Relaxed surfaces of CaLaFeO4 (Cmc21)

Miller indices refer to the conventional cell with roughly a = 5.5 Å, b = 12.2 Å, c = 5.5 Å. A slab's termination, or an adsorbate's site, needn't be the most stable one. Unless it was free, the lattice is the bulk crystal's, which may come from another functional.

A (100) slab (8 Ca, 8 Fe, 8 La and 32 O atoms), relaxed in r2SCAN+U with the first 24 atoms held:
56
Lattice="5.5535 0 0 0 12.1672 0 0 0 26.5632" pbc="T T F"
O 0.333 0.96 11.921
Ca 2.684 1.284 11.921
Fe 0.005 2.987 11.921
La 2.846 4.756 11.921
O 5.269 5.131 11.921
O 2.493 7.036 11.921
La 0.069 7.411 11.921
Fe 2.782 9.18 11.921
Ca 5.461 10.884 11.921
O 3.11 11.207 11.921
O 4.139 2.841 13.264
O 1.362 3.243 13.299
O 4.139 8.924 13.299
O 1.362 9.327 13.264
O 2.493 0.952 14.643
La 0.069 1.328 14.643
Fe 2.782 3.097 14.643
Ca 5.461 4.8 14.643
O 3.11 5.123 14.643
O 0.333 7.044 14.643
Ca 2.684 7.367 14.643
Fe 0.005 9.071 14.643
La 2.846 10.84 14.643
O 5.269 11.215 14.643
O 4.571 3.001 8.141
O 1.794 9.166 8.141
O 2.461 1.068 9.167
Fe 2.986 3.079 9.177
Fe 0.209 9.088 9.177
O 5.237 11.099 9.167
La 0.059 1.311 9.261
Ca 5.392 4.866 9.349
Ca 2.616 7.302 9.349
La 2.836 10.856 9.261
O 3.054 5.066 9.471
O 0.277 7.101 9.471
O 1.25 3.233 10.355
O 4.026 8.934 10.355
O 4.049 2.757 10.721
O 1.272 9.41 10.721
O 1.272 3.326 15.842
O 4.049 8.841 15.842
O 4.026 2.85 16.208
O 1.25 9.317 16.208
O 0.277 1.017 17.092
O 3.054 11.15 17.092
Ca 2.616 1.218 17.215
Ca 5.392 10.949 17.215
La 2.836 4.773 17.302
La 0.059 7.395 17.302
Fe 0.209 3.005 17.386
O 5.237 5.016 17.396
O 2.461 7.152 17.397
Fe 2.986 9.163 17.386
O 1.794 3.082 18.422
O 4.571 9.085 18.422

A (100) slab (8 Ca, 8 Fe, 8 La and 32 O atoms, net moment 0.8 μB), relaxed in r2SCAN+U with the first 28 atoms held:
56
Lattice="5.5535 0 0 0 12.1672 0 0 0 25.1845" pbc="T T F"
O 1.362 3.243 10.542
O 4.139 8.924 10.542
O 4.139 2.841 10.577
O 1.362 9.327 10.577
O 0.333 0.96 11.921
Ca 2.684 1.284 11.921
Fe 0.005 2.987 11.921
La 2.846 4.756 11.921
O 5.269 5.131 11.921
O 2.493 7.036 11.921
La 0.069 7.411 11.921
Fe 2.782 9.18 11.921
Ca 5.461 10.884 11.921
O 3.11 11.207 11.921
O 4.139 2.841 13.264
O 1.362 3.243 13.299
O 4.139 8.924 13.299
O 1.362 9.327 13.264
O 2.493 0.952 14.643
La 0.069 1.328 14.643
Fe 2.782 3.097 14.643
Ca 5.461 4.8 14.643
O 3.11 5.123 14.643
O 0.333 7.044 14.643
Ca 2.684 7.367 14.643
Fe 0.005 9.071 14.643
La 2.846 10.84 14.643
O 5.269 11.215 14.643
O 1.447 3.23 8.048
O 4.178 9.01 8.044
O 4.15 3.01 8.056
O 1.405 9.155 8.053
Fe 2.789 3.109 9.106
Ca 2.645 7.382 9.142
Fe 0.021 8.982 9.119
La 2.907 10.764 9.148
La 0.068 1.383 9.185
Ca 5.463 4.769 9.207
O 2.55 1.109 9.341
O 3.052 4.997 9.467
O 5.229 11.324 9.471
O 0.322 6.995 9.558
O 1.398 3.333 16.035
O 4.176 8.836 16.039
O 4.006 2.823 16.177
O 1.227 9.345 16.182
Ca 2.625 1.164 17.086
La 2.839 4.826 17.13
La 0.063 7.339 17.128
Ca 5.401 11.005 17.084
O 0.351 1.012 17.221
O 3.128 11.157 17.223
O 5.227 5.048 17.339
O 2.45 7.117 17.336
Fe 0 2.942 17.422
Fe 2.776 9.227 17.42

A (001) slab (4 Ca, 4 Fe, 4 La and 16 O atoms), relaxed in r2SCAN+U with the first 12 atoms held:
28
Lattice="5.4439 0 0 -2.722 6.0836 0 0 0 26.747" pbc="T T F"
O 0 5.131 11.727
Ca 2.722 4.8 11.919
Fe 0 2.987 12.017
La 2.722 1.328 12.08
O 0 0.96 12.345
O -1.379 3.243 13.373
O 1.379 3.243 13.373
O 2.722 0.952 14.504
Ca 0 1.284 14.696
Fe 2.722 3.097 14.793
La 0 4.756 14.857
O 2.722 5.123 15.121
O -0.886 3.018 8.206
O 2.523 1.029 9.17
Fe 2.944 2.965 9.211
Ca 0.12 1.258 9.281
La 0.082 4.796 9.31
O 2.612 5.007 9.401
O 1.268 2.903 10.514
O 3.986 2.904 10.782
O 1.25 2.763 15.999
O 4.023 2.939 16.275
O -0.114 5.033 17.34
Ca 2.859 4.902 17.446
La 2.873 1.333 17.609
Fe 0.255 3.022 17.589
O -0.199 1.116 17.868
O 1.893 3.149 18.565

A (010) slab (4 Ca, 4 Fe, 4 La and 16 O atoms), relaxed in r2SCAN+U with the first 8 atoms held:
28
Lattice="5.4439 0 0 0 5.5535 0 0 0 25.9024" pbc="T T F"
La 2.722 2.846 11.623
Ca 0 5.461 11.668
O 0 3.11 11.991
O 2.722 5.269 11.999
O 0 0.333 13.911
O 2.722 2.493 13.904
Ca 0 2.684 14.235
La 2.722 0.069 14.279
O 2.722 0.364 7.856
O 0 2.392 7.862
La 0 0.188 8.16
Ca 2.722 2.616 8.251
O 1.372 4.15 9.673
O 4.072 4.15 9.673
Fe 2.722 5.546 9.823
Fe 0 2.8 9.916
O 1.343 1.363 10.096
O 4.101 1.363 10.096
O 1.343 4.14 15.807
O 4.101 4.14 15.807
Fe 0 0.024 15.986
Fe 2.722 2.769 16.08
O 1.372 1.373 16.229
O 4.072 1.373 16.229
La 0 2.965 17.743
Ca 2.722 5.393 17.651
O 2.722 3.141 18.046
O 0 5.169 18.041

A (131) slab (8 Ca, 8 Fe, 8 La and 32 O atoms), relaxed in r2SCAN+U with the first 22 atoms held:
56
Lattice="7.7767 0 0 -2.0604 8.4271 0 0 0 26.6338" pbc="T T F"
O 3.766 1.716 11.737
La 3.783 4.388 11.716
Ca -0.221 4.498 11.665
Fe 5.72 1.797 11.863
Fe 1.832 1.876 11.939
O -0.123 2.006 12.015
Ca 5.573 7.697 12.038
La 1.8 7.65 12.151
O 3.53 6.206 13.116
O 1.836 0.353 13.158
O 5.513 3.485 13.201
O 5.724 0.643 13.437
O 0.083 5.912 13.433
O 2.066 3.181 13.507
La -0.028 1.698 14.523
Ca 3.745 1.808 14.472
O 5.671 7.453 14.543
Fe -0.151 7.534 14.67
Fe 3.737 7.613 14.746
Ca 1.762 5.007 14.845
O 1.783 7.743 14.822
La 5.766 4.96 14.957
O 1.706 2.643 8.188
O 5.621 6.602 8.274
O 1.857 8.331 8.257
La 0.038 7.151 8.797
O -0.169 4.597 8.965
Ca 3.53 7.087 9.029
Fe 1.786 4.313 9.076
O 3.694 4.63 9.102
Ca 3.637 1.871 9.219
Fe 5.655 4.921 9.202
La -0.076 1.904 9.384
O 5.686 3.011 10.15
O 1.566 0.418 10.36
O 1.69 6.142 10.362
O 5.976 0.174 10.683
O 1.701 3.361 10.717
O 5.726 5.728 10.959
O -0.084 3.682 15.698
O 3.737 6.055 15.871
O 1.62 0.787 16.033
O 6.059 0.541 16.261
O 3.889 3.266 16.296
O -0.168 6.409 16.434
Ca 5.612 7.511 17.143
Fe -0.104 4.585 17.45
La 1.986 7.566 17.409
O 5.74 4.801 17.536
Fe 3.827 5.093 17.515
O 1.866 4.859 17.629
Ca 5.606 2.325 17.689
La 2.054 2.367 17.69
O 3.801 1.115 18.44
O -0.088 2.915 18.374
O 3.877 6.752 18.412

A (010) slab (12 Ca, 12 Fe, 12 La and 48 O atoms), relaxed in r2SCAN+U with the first 24 atoms held:
84
Lattice="5.5535 0 0 0 16.3318 0 0 0 25.9024" pbc="T T F"
La 2.846 2.722 11.623
La 2.846 8.166 11.623
La 2.846 13.61 11.623
Ca 5.461 0 11.668
Ca 5.461 5.444 11.668
Ca 5.461 10.888 11.668
O 3.11 0 11.991
O 5.269 2.722 11.999
O 3.11 5.444 11.991
O 5.269 8.166 11.999
O 3.11 10.888 11.991
O 5.269 13.61 11.999
O 0.333 0 13.911
O 2.493 2.722 13.904
O 0.333 5.444 13.911
O 2.493 8.166 13.904
O 0.333 10.888 13.911
O 2.493 13.61 13.904
Ca 2.684 0 14.235
Ca 2.684 5.444 14.235
Ca 2.684 10.888 14.235
La 0.069 2.722 14.279
La 0.069 8.166 14.279
La 0.069 13.61 14.279
O 2.425 0.121 7.841
O 0.371 2.86 7.843
O 2.425 5.565 7.841
O 0.371 8.304 7.843
O 2.425 11.009 7.841
O 0.371 13.748 7.843
La 0.187 5.246 8.113
La 0.187 10.69 8.113
La 0.187 16.134 8.113
Ca 2.641 2.464 8.175
Ca 2.641 7.908 8.175
Ca 2.641 13.352 8.175
O 3.949 3.824 9.628
O 3.949 9.268 9.628
O 3.949 14.712 9.628
O 4.382 1.116 9.691
O 4.382 6.56 9.691
O 4.382 12.003 9.691
Fe 0 2.674 9.828
Fe 0 8.118 9.828
Fe 0 13.562 9.828
Fe 2.809 5.394 9.898
Fe 2.809 10.838 9.898
Fe 2.809 16.282 9.898
O 1.556 1.495 10.038
O 1.556 6.939 10.038
O 1.556 12.383 10.038
O 1.192 4.25 10.111
O 1.192 9.694 10.111
O 1.192 15.138 10.111
O 3.969 1.194 15.792
O 3.969 6.637 15.792
O 3.969 12.081 15.792
O 4.332 3.948 15.864
O 4.332 9.392 15.864
O 4.332 14.836 15.864
Fe 0.032 0.05 16.005
Fe 0.032 5.494 16.005
Fe 0.032 10.938 16.005
Fe 2.776 2.769 16.074
Fe 2.776 8.213 16.074
Fe 2.776 13.657 16.074
O 1.605 4.328 16.211
O 1.605 9.772 16.211
O 1.605 15.216 16.211
O 1.172 1.619 16.274
O 1.172 7.063 16.274
O 1.172 12.507 16.274
Ca 5.417 2.979 17.727
Ca 5.417 8.423 17.727
Ca 5.417 13.867 17.727
La 2.964 0.198 17.79
La 2.964 5.641 17.79
La 2.964 11.085 17.79
O 3.147 2.584 18.06
O 5.202 5.322 18.062
O 3.147 8.028 18.06
O 5.202 10.766 18.062
O 3.147 13.471 18.06
O 5.202 16.21 18.062
